Relaxed crystal structures

Ag2HgSiTe4 (I-42m), relaxed in HSE06+D3:
{"group": "I-42m", "cell": {"a": 6.18, "c": 12.526}, "sites": [["Ag", "4d", 0, 0.5, 0.25], ["Hg", "2a", 0, 0, 0], ["Si", "2b", 0, 0, 0.5], ["Te", "8i", 0.2277, 0.2277, 0.3789]]}

HgCd4Te5 (R3m), relaxed in HSE06+D3:
{"group": "R3m", "cell": {"a": 4.561, "c": 55.799}, "sites": [["Hg", "3a", 0, 0, 0], ["Cd", "3a", 0, 0, 0.2], ["Cd", "3a", 0, 0, 0.3999], ["Cd", "3a", 0, 0, 0.6], ["Cd", "3a", 0, 0, 0.8], ["Te", "3a", 0, 0, 0.0501], ["Te", "3a", 0, 0, 0.2501], ["Te", "3a", 0, 0, 0.45], ["Te", "3a", 0, 0, 0.65], ["Te", "3a", 0, 0, 0.85]]}

Hg3BeTe4 (P-43m), relaxed in HSE06+D3:
{"group": "P-43m", "cell": {"a": 6.209}, "sites": [["Hg", "3c", 0, 0.5, 0.5], ["Be", "1a", 0, 0, 0], ["Te", "4e", 0.2265, 0.2265, 0.2265]]}

AgMgGaTe3 (P-4), relaxed in HSE06+D3:
{"group": "P-4", "cell": {"a": 6.301, "c": 18.207}, "sites": [["Mg", "1a", 0, 0, 0], ["Mg", "1c", 0.5, 0.5, 0], ["Mg", "2g", 0, 0.5, 0.5054], ["Ag", "2g", 0, 0.5, 0.1629], ["Ga", "2g", 0, 0.5, 0.8282], ["Ag", "2e", 0, 0, 0.3317], ["Ga", "2f", 0.5, 0.5, 0.3309], ["Te", "4h", 0.2635, 0.232, 0.0866], ["Te", "4h", 0.2625, 0.7468, 0.2497], ["Te", "4h", 0.2513, 0.2662, 0.4126]]}

AgMgGaTe3 (P-4), relaxed in HSEsol:
{"group": "P-4", "cell": {"a": 6.327, "c": 18.449}, "sites": [["Mg", "1a", 0, 0, 0], ["Mg", "1c", 0.5, 0.5, 0], ["Mg", "2g", 0, 0.5, 0.5046], ["Ag", "2g", 0, 0.5, 0.1648], ["Ga", "2g", 0, 0.5, 0.8282], ["Ag", "2e", 0, 0, 0.3309], ["Ga", "2f", 0.5, 0.5, 0.3303], ["Te", "4h", 0.2622, 0.233, 0.0878], ["Te", "4h", 0.2629, 0.7476, 0.2498], ["Te", "4h", 0.2519, 0.2654, 0.4114]]}

Cd3BeTe4 (P-43m), relaxed in HSE06+D3:
{"group": "P-43m", "cell": {"a": 6.214}, "sites": [["Cd", "3c", 0, 0.5, 0.5], ["Be", "1a", 0, 0, 0], ["Te", "4e", 0.2268, 0.2268, 0.2268]]}

CdBe4Te5 (I-4m2), relaxed in HSE06+D3:
{"group": "I-4m2", "cell": {"a": 4.005, "c": 29.224}, "sites": [["Cd", "2a", 0, 0, 0], ["Be", "4e", 0, 0, 0.2034], ["Be", "4e", 0, 0, 0.3899], ["Te", "2c", 0, 0.5, 0.25], ["Te", "4f", 0, 0.5, 0.0644], ["Te", "4f", 0, 0.5, 0.6568]]}

CdBe4Te5 (I-4), relaxed in HSE06+D3:
{"group": "I-4", "cell": {"a": 9.005, "c": 5.737}, "sites": [["Cd", "2a", 0, 0, 0], ["Be", "8g", 0.1929, 0.4003, 1.0016], ["Te", "2d", 0, 0.5, 0.75], ["Te", "8g", 0.1115, 0.2189, 0.2832]]}
